Relaxed structures from a DFT study of a vacancy of Ca next to a vacancy of F in CaF2 (Fm-3m)

They can include metastable forms and reference structures, such as a clean host or a free molecule. Learned potentials proposed many of the starting structures, and made any amorphous part.

A periodic cell (Ca39F79, net moment 1 μB), relaxed in HSE06:
118
Lattice="-5.4676 8.2014 8.2014 -8.2014 8.2014 -5.4676 -8.2014 -5.4676 8.2014" pbc="T T T"
Ca -8.274 5.5 -2.726
F -6.862 4.108 -1.371
F -4.107 4.099 -1.382
F -9.553 6.838 -1.331
F -6.806 6.828 -1.329
F -9.549 9.537 -1.293
Ca -8.21 2.734 0.004
Ca -2.69 2.677 -0.013
Ca -5.456 5.436 0.013
Ca -10.93 5.466 -0.004
Ca -8.193 8.191 0.011
Ca -10.925 10.898 -0.005
F -4.152 1.337 1.337
F -12.284 6.834 1.342
F -6.855 1.365 1.363
F -12.216 4.094 1.387
F -9.527 4.109 1.39
F -6.82 4.101 1.369
F -4.083 4.08 1.353
F -9.556 6.837 1.383
F -12.311 9.539 1.363
F -9.564 9.572 1.385
F -12.302 12.213 1.355
F -1.509 1.513 1.519
F -6.833 6.827 1.463
Ca -13.619 5.473 2.638
Ca -8.213 -0.001 2.743
Ca -2.708 -0.012 2.682
Ca -10.93 2.736 2.738
Ca -5.454 2.707 2.706
Ca -10.947 8.22 2.716
Ca -13.665 10.959 2.743
Ca -8.197 5.471 2.764
F -15.11 3.487 3.994
F -6.849 -1.367 4.114
F -4.1 -1.373 4.09
F -12.302 1.378 4.114
F -9.564 1.391 4.112
F -6.839 1.372 4.101
F -4.093 1.36 4.082
F -15.027 1.546 4.135
F -12.35 4.145 4.133
F -9.577 4.126 4.121
F -6.813 4.089 4.091
F -4.065 4.068 4.069
F -15.01 6.545 4.114
F -12.289 6.878 4.086
F -9.58 6.871 4.09
F -15.034 9.431 4.103
F -12.323 9.641 4.098
F -9.618 9.626 4.076
F -15.065 12.167 4.116
F -12.334 12.463 4.088
F -15.193 14.862 4.172
F -6.844 6.836 4.371
Ca -5.465 0.016 5.443
Ca -5.34 5.407 5.393
Ca -8.278 8.343 5.395
Ca -10.924 -0.018 5.464
Ca -8.202 2.769 5.466
Ca -16.489 5.442 5.491
Ca -10.902 5.488 5.466
Ca -13.667 8.172 5.465
Ca -16.428 10.896 5.511
Ca -10.972 10.989 5.464
Ca -13.565 2.715 5.562
F -6.672 -3.906 6.691
F -15.003 4.119 6.742
F -9.557 -1.352 6.836
F -9.552 1.374 6.83
F -6.832 1.527 6.834
F -6.828 4.41 6.847
F -17.764 6.816 6.832
F -15.015 6.849 6.837
F -12.215 6.828 6.822
F -9.309 6.836 6.829
F -17.792 9.545 6.846
F -15.052 9.568 6.839
F -12.351 9.561 6.825
F -9.672 9.575 6.808
F -15.055 12.304 6.839
F -6.813 -1.232 6.855
F -12.266 1.347 6.853
F -12.262 4.11 6.856
F -9.569 4.093 6.863
F -17.792 12.291 6.86
Ca -8.208 0.001 8.186
Ca -10.929 2.72 8.223
Ca -13.669 5.478 8.192
Ca -16.409 8.21 8.2
Ca -10.949 8.216 8.207
Ca -19.195 10.941 8.238
Ca -8.283 5.399 8.336
F -20.453 9.428 9.42
F -12.308 1.358 9.536
F -15.035 4.105 9.494
F -17.79 6.853 9.546
F -9.533 -1.299 9.559
F -9.563 1.387 9.568
F -12.315 4.099 9.555
F -9.604 4.075 9.624
F -15.057 6.842 9.561
F -12.352 6.838 9.565
F -9.673 6.814 9.558
F -17.744 9.588 9.58
F -15.039 9.573 9.576
Ca -10.922 -0.006 10.904
Ca -13.665 2.748 10.926
Ca -16.417 5.503 10.907
Ca -19.15 8.251 10.868
Ca -10.974 5.467 10.969
F -12.316 1.351 12.206
F -15.073 4.103 12.19
F -12.344 4.082 12.259
F -15.052 6.839 12.297
F -17.796 6.863 12.277
Ca -13.682 5.427 13.705
F -15.178 4.143 14.883

A periodic cell (Ca39F79, charge -1), relaxed in HSE06:
118
Lattice="-5.4676 8.2014 8.2014 -8.2014 8.2014 -5.4676 -8.2014 -5.4676 8.2014" pbc="T T T"
F -6.848 6.834 -4.102
Ca -8.209 5.465 -2.725
F -6.847 4.099 -1.362
F -4.104 4.095 -1.37
F -6.819 6.836 -1.366
F -9.523 6.859 -1.359
F -9.506 9.594 -1.341
Ca -0.007 0.009 -0.003
Ca -2.736 2.729 0.005
Ca -10.938 5.473 -0.005
Ca -5.459 5.466 -0.011
Ca -8.186 8.239 -0.001
Ca -10.908 10.93 -0.006
Ca -8.21 2.703 0.052
F -6.686 1.54 1.224
F -4.028 1.35 1.381
F -1.321 1.375 1.391
F -12.305 4.098 1.36
F -9.564 4.134 1.364
F -4.099 4.09 1.362
F -6.841 4.219 1.365
F -12.3 6.83 1.356
F -9.561 6.862 1.355
F -6.829 6.978 1.362
F -12.291 9.582 1.363
F -9.572 9.567 1.399
F -12.194 12.301 1.366
Ca -2.715 -0.002 2.732
Ca -10.885 2.691 2.73
Ca -5.493 2.702 2.739
Ca -13.66 5.457 2.732
Ca -8.197 5.496 2.729
Ca -10.961 8.192 2.721
Ca -13.674 10.925 2.723
F -4.029 -1.353 4.083
F -12.351 1.34 4.074
F -3.996 1.368 4.102
F -15.02 4.102 4.102
F -12.29 4.087 4.092
F -4.09 4.097 4.114
F -9.547 4.166 4.07
F -6.835 4.159 4.085
F -12.306 6.829 4.065
F -6.835 6.835 4.108
F -9.571 6.865 4.093
F -9.611 9.55 4.146
F -15.036 9.576 4.1
F -12.314 9.564 4.086
F -15.055 12.308 4.095
F -12.348 12.302 4.101
F -15.027 15.034 4.098
F -9.708 1.513 4.246
F -6.663 1.508 4.241
F -15.03 6.83 4.245
F -6.686 -1.51 4.275
Ca -8.21 -2.681 5.437
Ca -10.885 -0.003 5.425
Ca -5.493 0.006 5.436
Ca -13.644 2.707 5.44
Ca -8.181 2.686 5.419
Ca -10.901 5.457 5.432
Ca -16.388 5.467 5.505
Ca -5.473 5.458 5.457
Ca -13.659 8.219 5.475
Ca -8.217 8.186 5.502
Ca -10.971 10.934 5.501
Ca -16.418 10.97 5.452
F -12.306 6.815 6.742
F -6.847 -4.095 6.833
F -12.29 1.359 6.821
F -14.978 4.088 6.821
F -12.243 4.068 6.801
F -9.534 4.086 6.82
F -6.782 4.101 6.835
F -9.583 6.82 6.837
F -6.854 6.829 6.84
F -17.774 6.867 6.833
F -17.813 9.614 6.815
F -15.066 9.573 6.757
F -12.336 9.552 6.792
F -17.791 12.322 6.83
F -15.051 12.312 6.829
F -9.564 -1.369 6.869
F -9.547 1.338 6.9
F -6.835 1.352 6.892
F -9.59 9.564 6.854
F -6.84 -1.368 6.954
F -15.037 6.834 7.136
Ca -13.522 5.401 8.135
Ca -16.475 8.342 8.141
Ca -8.197 -0.005 8.23
Ca -10.9 2.699 8.191
Ca -8.213 5.463 8.196
Ca -19.172 10.969 8.2
Ca -10.983 8.207 8.257
F -12.258 6.699 9.432
F -15.181 9.62 9.429
F -12.306 4.008 9.548
F -17.871 9.568 9.55
F -9.561 -1.378 9.596
F -12.306 1.332 9.563
F -9.571 1.359 9.599
F -9.583 4.104 9.554
F -15.036 4.401 9.568
F -17.492 6.842 9.575
F -9.545 6.838 9.571
F -20.55 9.569 9.568
Ca -10.962 -0.012 10.925
Ca -10.983 5.524 10.94
Ca -19.147 8.212 10.945
Ca -13.66 2.742 10.952
Ca -16.474 5.409 11.076
F -12.314 1.353 12.298
F -15.065 4.024 12.306
F -12.336 4.059 12.286
F -17.871 6.817 12.301
F -15.181 6.696 12.356
F -15.051 4.096 15.046

A periodic cell (Ca39F79, charge -2, net moment 1 μB), relaxed in HSE06:
118
Lattice="-5.4676 8.2014 8.2014 -8.2014 8.2014 -5.4676 -8.2014 -5.4676 8.2014" pbc="T T T"
F -6.86 6.838 -4.097
F -6.835 4.099 -1.371
F -4.101 4.091 -1.365
F -9.523 6.836 -1.365
F -6.817 6.83 -1.369
F -9.527 9.568 -1.366
Ca -2.73 2.727 0.003
Ca -5.462 5.449 0
Ca -10.931 5.47 -0.006
Ca -8.177 8.224 0.006
Ca -10.926 10.933 -0.001
F -6.678 1.512 1.208
F -12.297 6.834 1.347
F -4.022 1.346 1.369
F -1.322 1.368 1.369
F -12.302 4.103 1.358
F -4.095 4.08 1.367
F -9.561 4.169 1.367
F -6.84 4.161 1.37
F -6.829 6.847 1.357
F -9.565 6.871 1.356
F -12.305 9.574 1.35
F -9.57 9.575 1.368
F -12.328 12.299 1.364
Ca -2.705 -0.005 2.729
Ca -10.903 2.696 2.731
Ca -5.501 2.684 2.73
Ca -13.664 5.467 2.716
Ca -8.203 5.483 2.726
Ca -10.94 8.215 2.713
Ca -13.691 10.925 2.716
F -4.022 -1.365 4.08
F -12.373 1.358 4.093
F -4.021 1.352 4.087
F -15.019 4.099 4.097
F -12.3 4.103 4.095
F -4.104 4.083 4.107
F -9.56 4.171 4.084
F -6.846 4.152 4.086
F -15.03 6.825 4.114
F -12.298 6.837 4.055
F -6.842 6.831 4.106
F -9.574 6.87 4.091
F -15.043 9.573 4.097
F -12.309 9.573 4.06
F -9.585 9.573 4.106
F -15.053 12.301 4.099
F -12.348 12.298 4.099
F -15.013 15.027 4.092
F -6.678 -1.526 4.247
F -6.684 1.506 4.241
F -9.727 1.519 4.254
Ca -10.903 -0.003 5.431
Ca -5.501 -0.004 5.419
Ca -8.205 2.688 5.423
Ca -13.651 2.729 5.463
Ca -5.49 5.449 5.458
Ca -16.378 5.473 5.491
Ca -10.931 5.466 5.455
Ca -13.666 8.204 5.452
Ca -8.21 8.212 5.467
Ca -16.411 10.934 5.479
Ca -10.943 10.934 5.466
Ca -13.67 13.66 5.474
F -6.834 -4.105 6.834
F -12.299 1.361 6.838
F -15.008 4.092 6.826
F -12.283 4.089 6.823
F -9.569 4.094 6.828
F -6.845 4.097 6.832
F -17.771 6.835 6.842
F -15.018 6.85 6.813
F -12.304 6.836 6.75
F -9.57 6.828 6.825
F -6.852 6.832 6.834
F -17.786 9.573 6.84
F -15.036 9.565 6.77
F -12.312 9.56 6.759
F -9.571 9.569 6.834
F -17.773 12.301 6.835
F -15.04 12.305 6.829
F -9.561 -1.367 6.903
F -6.84 -1.365 6.895
F -9.56 1.35 6.905
F -6.845 1.351 6.886
Ca -8.203 -0.008 8.218
Ca -10.931 2.72 8.201
Ca -13.647 5.49 8.225
Ca -8.217 5.462 8.196
Ca -16.381 8.213 8.235
Ca -10.971 8.196 8.231
Ca -19.144 10.933 8.201
Ca -13.671 10.89 8.239
F -12.15 6.672 9.406
F -15.195 9.714 9.417
F -9.564 -1.379 9.605
F -12.299 1.32 9.571
F -9.575 1.356 9.605
F -12.303 4.016 9.57
F -15.017 4.078 9.584
F -9.57 4.09 9.562
F -9.5 6.834 9.569
F -17.817 6.852 9.586
F -20.55 9.566 9.564
F -17.855 9.567 9.578
Ca -10.94 -0.022 10.95
Ca -13.666 2.717 10.938
Ca -16.381 5.501 10.948
Ca -10.971 5.497 10.93
Ca -19.164 8.202 10.937
F -12.309 1.325 12.307
F -15.037 4.036 12.299
F -12.312 4.025 12.295
F -17.854 6.844 12.301
F -15.195 6.683 12.449
Ca -13.671 5.505 13.625
F -15.04 4.094 15.039
Ca -13.67 2.74 16.394

A periodic cell (Ca39F79, net moment 1 μB), relaxed in DD-r2SCAN (45.6% exact exchange):
118
Lattice="-5.4035 8.1053 8.1053 -8.1053 8.1053 -5.4035 -8.1053 -5.4035 8.1053" pbc="T T T"
F -6.641 6.725 -3.914
Ca -8.131 5.436 -2.72
F -4.045 4.046 -1.353
F -6.764 4.068 -1.347
F -9.429 6.767 -1.332
F -6.722 6.762 -1.261
F -9.437 9.451 -1.272
Ca -8.105 2.709 0.004
Ca -2.655 2.658 -0.008
Ca -10.782 5.41 -0.019
Ca -5.39 5.376 0.024
Ca -8.098 8.099 0.01
Ca -10.802 10.788 0.012
F -4.081 1.329 1.324
F -6.762 1.351 1.347
F -4.03 4.041 1.348
F -12.117 6.783 1.309
F -12.165 12.088 1.347
F -12.066 4.067 1.365
F -9.413 4.067 1.373
F -6.74 4.055 1.363
F -9.436 6.761 1.366
F -12.165 9.445 1.352
F -9.446 9.465 1.371
F -1.446 1.51 1.499
F -6.75 6.754 1.457
Ca -13.427 5.461 2.585
Ca -8.106 0.005 2.711
Ca -2.656 -0.003 2.65
Ca -10.799 2.709 2.708
Ca -5.384 2.683 2.678
Ca -8.099 5.413 2.736
Ca -10.806 8.131 2.687
Ca -13.505 10.815 2.719
F -15.11 3.233 3.754
F -4.04 -1.346 4.036
F -4.033 1.354 4.035
F -4.022 4.03 4.027
F -6.737 4.052 4.048
F -12.138 6.778 4.033
F -9.466 6.792 4.049
F -9.496 9.518 4.027
F -12.188 12.184 4.043
F -6.76 -1.341 4.066
F -12.099 1.371 4.072
F -9.426 1.378 4.065
F -6.746 1.369 4.051
F -12.286 4.087 4.076
F -9.487 4.08 4.075
F -14.837 6.481 4.063
F -14.856 9.342 4.061
F -12.173 9.469 4.056
F -14.89 12.045 4.064
F -14.986 14.712 4.1
F -6.763 6.762 4.307
Ca -5.281 5.352 5.345
Ca -8.177 8.246 5.338
Ca -8.109 -2.731 5.441
Ca -10.784 -0.014 5.406
Ca -5.391 0.03 5.371
Ca -8.101 2.743 5.408
Ca -10.79 5.418 5.406
Ca -13.505 8.077 5.405
Ca -16.227 10.781 5.449
Ca -10.838 10.849 5.403
Ca -13.423 2.631 5.483
Ca -16.317 5.441 5.463
F -14.834 4.072 6.585
F -6.598 -3.858 6.658
F -12.093 6.747 6.742
F -12.196 9.449 6.75
F -9.543 9.462 6.735
F -9.432 -1.331 6.765
F -6.72 -1.22 6.768
F -12.12 1.322 6.782
F -9.439 1.368 6.756
F -6.753 1.481 6.754
F -12.13 4.049 6.768
F -9.464 4.055 6.785
F -6.759 4.32 6.761
F -17.576 6.773 6.778
F -14.86 6.772 6.763
F -9.232 6.756 6.751
F -17.582 9.455 6.776
F -14.868 9.453 6.763
F -17.576 12.159 6.782
F -14.863 12.159 6.755
Ca -8.105 0.009 8.093
Ca -10.803 2.693 8.128
Ca -13.507 5.413 8.087
Ca -16.223 8.132 8.126
Ca -10.81 8.116 8.111
Ca -8.179 5.34 8.239
Ca -18.965 10.821 8.158
F -20.228 9.338 9.338
F -12.163 1.354 9.44
F -14.857 4.065 9.369
F -12.171 4.059 9.447
F -14.87 6.769 9.449
F -12.194 6.758 9.448
F -9.427 -1.268 9.462
F -9.446 1.376 9.46
F -9.493 4.031 9.513
F -9.541 6.74 9.452
F -17.579 6.778 9.452
F -17.547 9.485 9.482
F -14.859 9.47 9.468
Ca -10.8 0.016 10.789
Ca -13.506 2.722 10.807
Ca -16.221 5.449 10.783
Ca -10.838 5.408 10.842
Ca -18.947 8.154 10.79
F -12.169 1.349 12.086
F -12.191 4.044 12.134
F -14.891 4.064 12.053
F -17.578 6.788 12.151
F -14.862 6.76 12.157
F -14.987 4.098 14.718

A periodic cell (Ca39F79, charge -1), relaxed in DD-r2SCAN (45.6% exact exchange):
118
Lattice="-5.4035 8.1053 8.1053 -8.1053 8.1053 -5.4035 -8.1053 -5.4035 8.1053" pbc="T T T"
F -6.767 6.754 -4.053
Ca -8.11 5.403 -2.692
F -4.054 4.048 -1.353
F -6.766 4.055 -1.342
F -9.411 6.778 -1.34
F -6.74 6.761 -1.349
F -9.397 9.482 -1.325
Ca -2.702 2.699 0.008
Ca -10.807 5.411 -0.002
Ca -5.396 5.403 -0.008
Ca -8.088 8.142 0.003
Ca -10.78 10.806 -0.001
Ca -8.111 2.675 0.051
F -6.608 1.516 1.214
F -4.049 4.048 1.348
F -12.159 4.05 1.346
F -12.155 6.751 1.346
F -9.447 6.786 1.342
F -6.746 6.876 1.346
F -12.143 9.471 1.349
F -3.981 1.338 1.365
F -1.306 1.361 1.375
F -9.451 4.09 1.351
F -6.758 4.158 1.352
F -9.455 9.459 1.386
F -12.069 12.159 1.352
Ca -2.68 0.001 2.703
Ca -10.759 2.665 2.699
Ca -5.424 2.674 2.708
Ca -13.501 5.396 2.702
Ca -8.098 5.432 2.697
Ca -10.831 8.097 2.694
Ca -13.513 10.8 2.694
F -3.981 -1.337 4.04
F -12.204 1.326 4.028
F -12.146 4.042 4.044
F -9.434 4.115 4.027
F -6.752 4.114 4.04
F -12.161 6.751 4.027
F -9.456 6.784 4.046
F -12.169 9.454 4.042
F -14.872 12.166 4.049
F -3.952 1.355 4.057
F -14.845 4.054 4.06
F -4.038 4.051 4.068
F -6.754 6.761 4.061
F -9.499 9.435 4.101
F -14.859 9.464 4.059
F -12.194 12.159 4.055
F -14.848 14.859 4.052
F -6.608 -1.488 4.219
F -9.593 1.494 4.196
F -6.586 1.493 4.195
F -14.852 6.749 4.175
Ca -8.111 -2.651 5.377
Ca -10.759 -0.003 5.367
Ca -5.424 0.006 5.376
Ca -13.483 2.676 5.378
Ca -8.086 2.66 5.362
Ca -16.193 5.407 5.441
Ca -10.772 5.394 5.372
Ca -5.408 5.395 5.397
Ca -13.501 8.119 5.413
Ca -8.118 8.092 5.439
Ca -16.224 10.842 5.39
Ca -10.84 10.806 5.439
F -12.146 1.342 6.744
F -14.802 4.044 6.746
F -12.1 4.018 6.72
F -9.427 4.041 6.743
F -12.157 6.735 6.671
F -12.189 9.442 6.716
F -17.605 9.504 6.733
F -14.887 9.463 6.684
F -6.766 -4.044 6.757
F -9.451 -1.351 6.792
F -9.434 1.325 6.817
F -6.752 1.338 6.816
F -6.713 4.055 6.757
F -9.468 6.743 6.76
F -17.561 6.789 6.757
F -6.767 6.751 6.762
F -9.474 9.453 6.775
F -17.579 12.179 6.752
F -14.871 12.167 6.752
F -6.758 -1.35 6.86
F -14.859 6.755 7.022
Ca -13.364 5.338 8.04
Ca -16.28 8.244 8.047
Ca -8.11 -5.393 8.105
Ca -8.098 -0.005 8.134
Ca -10.772 2.67 8.096
Ca -8.114 5.401 8.103
Ca -18.946 10.842 8.104
Ca -10.848 8.11 8.159
F -12.115 6.624 9.326
F -14.997 9.507 9.324
F -12.157 3.969 9.437
F -9.468 4.058 9.445
F -17.653 9.459 9.439
F -9.447 -1.36 9.488
F -12.161 1.325 9.453
F -9.456 1.344 9.486
F -14.859 4.32 9.457
F -17.316 6.761 9.463
F -9.429 6.759 9.461
F -20.3 9.459 9.458
Ca -10.831 -0.008 10.799
Ca -13.501 2.711 10.821
Ca -10.848 5.457 10.812
Ca -18.92 8.113 10.815
Ca -16.28 5.345 10.946
F -12.189 4.014 12.144
F -12.169 1.34 12.156
F -14.887 3.983 12.165
F -14.997 6.622 12.209
F -17.653 6.737 12.161
F -14.871 4.05 14.869

A periodic cell (Ca39F79, charge -2, net moment 1 μB), relaxed in DD-r2SCAN (45.6% exact exchange):
118
Lattice="-5.4035 8.1053 8.1053 -8.1053 8.1053 -5.4035 -8.1053 -5.4035 8.1053" pbc="T T T"
F -6.777 6.763 -4.045
Ca -8.105 5.398 -2.692
F -6.752 4.056 -1.352
F -4.051 4.049 -1.346
F -9.412 6.76 -1.346
F -6.738 6.754 -1.35
F -9.416 9.46 -1.347
Ca -8.104 2.666 0.036
Ca -2.696 2.701 0.006
Ca -10.801 5.409 -0.001
Ca -5.397 5.39 0.003
Ca -8.081 8.128 0.009
Ca -10.799 10.809 0.002
F -6.6 1.497 1.198
F -12.157 4.058 1.346
F -12.151 6.759 1.337
F -9.451 6.793 1.343
F -6.747 6.765 1.345
F -12.16 9.465 1.339
F -3.975 1.336 1.356
F -1.307 1.356 1.356
F -4.045 4.039 1.355
F -9.448 4.124 1.354
F -6.757 4.113 1.356
F -9.455 9.466 1.354
F -12.185 12.158 1.351
Ca -2.672 0 2.701
Ca -10.778 2.673 2.703
Ca -5.433 2.66 2.701
Ca -13.502 5.407 2.688
Ca -8.106 5.423 2.698
Ca -10.809 8.123 2.685
Ca -13.529 10.802 2.688
F -3.975 -1.346 4.038
F -12.227 1.347 4.049
F -3.975 1.342 4.043
F -9.449 4.124 4.042
F -6.764 4.106 4.042
F -12.152 6.761 4.013
F -9.46 6.792 4.046
F -12.161 9.465 4.017
F -14.834 14.855 4.047
F -4.054 4.041 4.062
F -14.844 4.054 4.052
F -12.156 4.06 4.052
F -14.852 6.748 4.063
F -6.759 6.755 4.061
F -14.865 9.465 4.053
F -9.467 9.466 4.057
F -14.873 12.161 4.055
F -12.199 12.157 4.054
F -6.6 -1.504 4.198
F -9.612 1.504 4.205
F -6.606 1.493 4.194
Ca -8.104 -2.665 5.368
Ca -10.778 0.001 5.374
Ca -5.433 -0.001 5.362
Ca -13.492 2.702 5.404
Ca -8.109 2.664 5.366
Ca -16.186 5.413 5.426
Ca -10.802 5.407 5.396
Ca -5.423 5.39 5.398
Ca -13.503 8.112 5.389
Ca -8.111 8.12 5.405
Ca -16.216 10.808 5.418
Ca -10.811 10.81 5.403
F -12.142 4.048 6.75
F -14.84 6.772 6.723
F -12.158 6.76 6.678
F -9.454 6.753 6.748
F -14.858 9.455 6.695
F -12.163 9.454 6.685
F -6.752 -4.054 6.757
F -9.448 -1.347 6.826
F -6.757 -1.345 6.815
F -9.449 1.341 6.826
F -6.764 1.34 6.808
F -12.156 1.35 6.762
F -14.832 4.049 6.75
F -9.457 4.051 6.753
F -6.765 4.054 6.756
F -17.56 6.758 6.764
F -6.768 6.757 6.757
F -17.572 9.461 6.764
F -9.456 9.461 6.755
F -17.561 12.159 6.759
F -14.861 12.164 6.752
Ca -8.105 -5.394 8.1
Ca -8.106 -0.004 8.124
Ca -10.802 2.694 8.109
Ca -13.489 5.43 8.132
Ca -8.118 5.402 8.104
Ca -16.187 8.116 8.141
Ca -10.835 8.105 8.134
Ca -18.916 10.807 8.108
F -11.997 6.595 9.297
F -15.018 9.612 9.306
F -9.451 -1.358 9.494
F -12.152 1.312 9.463
F -9.46 1.345 9.494
F -14.84 4.021 9.474
F -12.158 3.976 9.462
F -9.454 4.046 9.455
F -17.618 6.773 9.474
F -9.385 6.759 9.46
F -20.305 9.458 9.455
F -17.641 9.457 9.469
Ca -10.809 -0.017 10.824
Ca -13.503 2.687 10.813
Ca -16.187 5.439 10.818
Ca -10.835 5.433 10.807
Ca -18.939 8.11 10.811
F -12.161 1.316 12.167
F -14.858 3.993 12.156
F -12.164 3.983 12.155
F -17.641 6.767 12.158
F -15.018 6.605 12.314
F -14.861 4.051 14.865

A periodic cell (Ca39F79, net moment 1 μB), relaxed in r2SCAN:
118
Lattice="-5.4383 8.1575 8.1575 -8.1575 8.1575 -5.4383 -8.1575 -5.4383 8.1575" pbc="T T T"
Ca -8.235 5.478 -2.702
F -6.827 4.088 -1.363
F -4.084 4.08 -1.373
F -9.508 6.801 -1.316
F -6.77 6.787 -1.35
F -9.496 9.479 -1.294
Ca -8.163 2.718 0.007
Ca -2.674 2.662 -0.01
Ca -10.876 5.434 0.007
Ca -5.426 5.409 0.012
Ca -8.145 8.147 0.015
Ca -10.859 10.836 -0.007
F -4.127 1.33 1.333
F -4.062 4.056 1.347
F -12.226 6.791 1.348
F -6.815 1.355 1.357
F -12.159 4.064 1.382
F -9.479 4.087 1.387
F -6.785 4.078 1.365
F -9.506 6.799 1.382
F -6.793 6.788 1.435
F -12.244 9.492 1.359
F -9.509 9.516 1.377
F -12.226 12.153 1.351
F -1.495 1.483 1.499
Ca -13.564 5.417 2.644
Ca -8.166 -0.002 2.732
Ca -2.696 -0.013 2.674
Ca -10.866 2.722 2.728
Ca -5.424 2.69 2.694
Ca -10.891 8.173 2.705
Ca -13.594 10.906 2.726
Ca -8.147 5.443 2.751
F -14.982 3.677 4.025
F -4.035 4.041 4.049
F -6.812 -1.361 4.096
F -4.079 -1.369 4.077
F -4.072 1.348 4.065
F -12.255 1.367 4.094
F -9.517 1.382 4.095
F -6.803 1.364 4.083
F -14.979 1.658 4.077
F -12.246 4.115 4.115
F -9.508 4.104 4.102
F -6.766 4.067 4.073
F -14.931 6.568 4.09
F -12.222 6.834 4.072
F -9.523 6.836 4.072
F -14.949 9.411 4.083
F -12.254 9.6 4.077
F -9.565 9.576 4.055
F -14.976 12.12 4.103
F -12.263 12.442 4.068
F -15.095 14.798 4.141
F -6.802 6.798 4.324
Ca -10.865 -0.017 5.439
Ca -5.437 0.008 5.423
Ca -8.151 2.751 5.443
Ca -16.379 5.388 5.445
Ca -5.307 5.375 5.365
Ca -10.834 5.462 5.443
Ca -13.592 8.131 5.436
Ca -8.229 8.3 5.37
Ca -10.91 10.935 5.436
Ca -13.491 2.719 5.534
Ca -16.334 10.837 5.483
F -6.648 -3.914 6.663
F -9.509 -1.346 6.8
F -6.782 -1.254 6.816
F -12.199 1.344 6.821
F -9.497 1.367 6.797
F -6.79 1.493 6.802
F -14.921 4.085 6.751
F -12.189 4.096 6.824
F -9.512 4.072 6.832
F -6.787 4.355 6.813
F -17.659 6.77 6.791
F -14.932 6.801 6.796
F -12.155 6.795 6.791
F -9.271 6.801 6.798
F -17.691 9.488 6.809
F -14.962 9.511 6.804
F -12.275 9.514 6.788
F -9.613 9.529 6.773
F -17.692 12.222 6.825
F -14.973 12.237 6.807
Ca -8.155 -0.006 8.148
Ca -10.866 2.703 8.183
Ca -13.591 5.449 8.157
Ca -16.315 8.158 8.151
Ca -10.885 8.169 8.162
Ca -19.086 10.878 8.191
Ca -8.233 5.371 8.296
F -20.353 9.386 9.383
F -9.481 -1.311 9.506
F -12.238 1.348 9.493
F -9.506 1.37 9.518
F -14.952 4.082 9.468
F -12.245 4.073 9.508
F -17.69 6.815 9.494
F -14.969 6.805 9.511
F -12.275 6.8 9.52
F -9.612 6.775 9.515
F -17.642 9.534 9.525
F -14.955 9.519 9.527
F -9.547 4.049 9.577
Ca -10.855 -0.016 10.846
Ca -19.037 8.212 10.803
Ca -13.592 2.727 10.874
Ca -10.913 5.435 10.915
Ca -16.325 5.471 10.852
F -12.24 1.339 12.149
F -14.987 4.083 12.141
F -12.273 4.057 12.197
F -17.7 6.827 12.21
F -14.97 6.801 12.234
Ca -13.606 5.396 13.636
F -15.083 4.108 14.821
